Relaxed structures from a DFT study of a vacancy of Si in Si2N2O (Cmc21)

They can include metastable forms, forms that only their symmetry keeps from distorting, and reference structures, such as a clean host or a free molecule. Many lattices were held, and may come from another functional. Learned potentials proposed many of the starting structures, and made any amorphous part.

A supercell with the defect (64 N, 32 O and 63 Si atoms), relaxed in r2SCAN:
159
Lattice="4.4423 8.2515 -9.7118 -4.4423 -8.2515 -9.7118 -13.327 -2.7505 0" pbc="T T T"
N -1.941 -0.703 -18.682
Si -11.758 -3.574 -17.025
Si -10.452 -0.828 -17.008
Si -7.287 -0.769 -17.01
Si -1.587 -0.819 -17.007
O -8.86 -1.126 -16.833
O -13.333 -3.86 -16.748
N -11.356 -2.08 -16.257
N -2.481 -2.088 -16.253
N -6.371 -2.024 -16.258
N -6.959 0.741 -16.236
N -2.018 0.676 -16.244
Si -10.446 -4.674 -14.657
Si -7.313 -4.661 -14.577
Si -11.764 -1.956 -14.588
Si -5.994 -1.916 -14.576
Si -2.845 -1.924 -14.577
Si -10.46 0.789 -14.551
Si -1.584 0.826 -14.584
Si -7.311 0.836 -14.547
O -8.887 -4.303 -14.382
O -0.006 1.157 -14.377
O -4.418 -1.592 -14.336
O -8.888 1.133 -14.295
N -10.792 -6.188 -13.917
N -11.403 -3.477 -13.875
N -6.372 -3.428 -13.828
N -2.476 -3.431 -13.821
N -10.828 -0.736 -13.81
N -6.919 -0.677 -13.822
N -1.906 -0.692 -13.814
N -6.374 2.061 -13.777
N -2.493 2.065 -13.802
Si -10.569 -6.073 -12.2
Si -11.649 -3.835 -12.191
Si -7.39 -6.269 -12.121
Si -6.012 -3.585 -12.138
Si -2.863 -3.562 -12.149
Si -10.445 -0.945 -12.145
Si -7.288 -0.842 -12.147
Si -1.504 -0.849 -12.142
Si -5.997 1.909 -12.108
Si -2.843 1.925 -12.126
Si 1.568 4.616 -12.127
Si -1.583 4.719 -12.131
O -9 -6.389 -11.877
O -13.263 -4.002 -11.883
O -4.429 -3.885 -11.92
O -8.86 -1.165 -11.919
O -4.418 1.598 -11.857
O -0.017 4.372 -11.868
N -15.29 -7.561 -11.383
N -11.428 -7.403 -11.417
N -6.921 -4.804 -11.376
N -11.244 -2.307 -11.383
N -6.357 -2.065 -11.394
N -2.47 -2.062 -11.379
N -10.902 0.552 -11.375
N -6.939 0.669 -11.388
N -1.883 0.679 -11.391
N -6.389 3.433 -11.388
N -2.499 3.459 -11.384
N 1.982 6.121 -11.379
Si -11.83 -7.357 -9.761
Si -11.69 -2.064 -9.755
Si -16.223 -10.174 -9.727
Si -14.97 -7.424 -9.707
Si -6.066 -7.417 -9.73
Si -7.426 -4.617 -9.697
Si -6 -1.945 -9.712
Si -2.875 -1.912 -9.71
Si -10.482 0.73 -9.716
Si -7.33 0.792 -9.721
Si -1.531 0.81 -9.712
Si -6.023 3.568 -9.715
Si -2.86 3.595 -9.711
Si 1.599 6.283 -9.712
Si -1.553 6.387 -9.72
O -13.392 -7.118 -9.456
O -4.473 -7.123 -9.547
N -11.369 -4.763 -9.504
O -4.435 -1.54 -9.484
O 0.074 1.02 -9.495
O -8.914 1.084 -9.492
O 0.027 6.626 -9.466
O -8.918 -4.272 -9.406
O -4.444 3.857 -9.45
N -15.321 -8.93 -8.954
N -11.293 -8.794 -8.967
N -6.934 -6.167 -8.969
N -6.312 -3.451 -8.963
N -10.806 -0.815 -8.955
N -6.954 -0.711 -8.968
N -6.412 2.05 -8.991
N -2.411 2.091 -8.96
N -6.954 4.818 -8.984
N 1.94 4.751 -8.966
N -1.985 4.886 -8.964
N -11.171 -5.921 -8.882
N -2.542 -3.428 -8.941
N -1.931 -0.686 -8.936
N -11.471 -3.643 -8.847
Si -7.345 -6.31 -7.329
Si -6.018 -3.596 -7.291
Si -2.892 -3.593 -7.26
Si -10.45 -0.861 -7.269
Si -7.311 -0.856 -7.297
Si -1.604 -0.832 -7.253
Si -6.008 1.903 -7.331
Si -2.847 1.935 -7.295
Si -1.582 4.707 -7.296
Si 1.57 4.656 -7.29
O -8.949 -6.638 -7.189
Si -10.499 -6.232 -7.24
Si -11.787 -3.6 -7.106
O -4.426 1.597 -7.106
O -0.011 4.361 -7.057
O -13.356 -3.938 -6.967
O -4.451 -3.937 -6.972
O -8.884 -1.17 -6.999
N -6.935 0.667 -6.574
N -6.374 3.426 -6.608
N -15.26 -7.578 -6.52
N -6.971 -4.823 -6.52
N -11.412 -2.064 -6.495
N -6.377 -2.078 -6.527
N -2.522 -2.079 -6.511
N -10.841 0.655 -6.539
N -1.944 0.688 -6.512
N -2.492 3.449 -6.542
N -10.82 -4.791 -6.413
Si -6.013 -1.919 -4.857
Si -10.445 0.827 -4.868
Si -7.294 0.831 -4.906
Si -10.437 -4.663 -4.755
Si -7.302 -4.673 -4.842
Si -11.776 -1.902 -4.809
Si -2.876 -1.949 -4.832
Si -1.603 0.832 -4.826
O -4.442 -1.607 -4.582
O -8.871 1.152 -4.648
O -0.023 1.166 -4.575
O -8.87 -4.341 -4.533
N -2.507 -3.472 -4.088
N -11.402 -3.421 -4.071
N -6.386 -3.42 -4.092
N -10.815 -0.676 -4.093
N -6.93 -0.659 -4.114
N -1.945 -0.7 -4.096
N -2.551 2.07 -4.097
Si -11.767 -3.565 -2.399
Si -10.44 -0.808 -2.418
Si -1.608 -0.826 -2.414
Si -7.288 -0.729 -2.442
O -8.856 -1.074 -2.168
O -13.347 -3.833 -2.144
N -11.349 -2.06 -1.671
N -6.374 -1.988 -1.68
N -2.081 0.665 -1.677
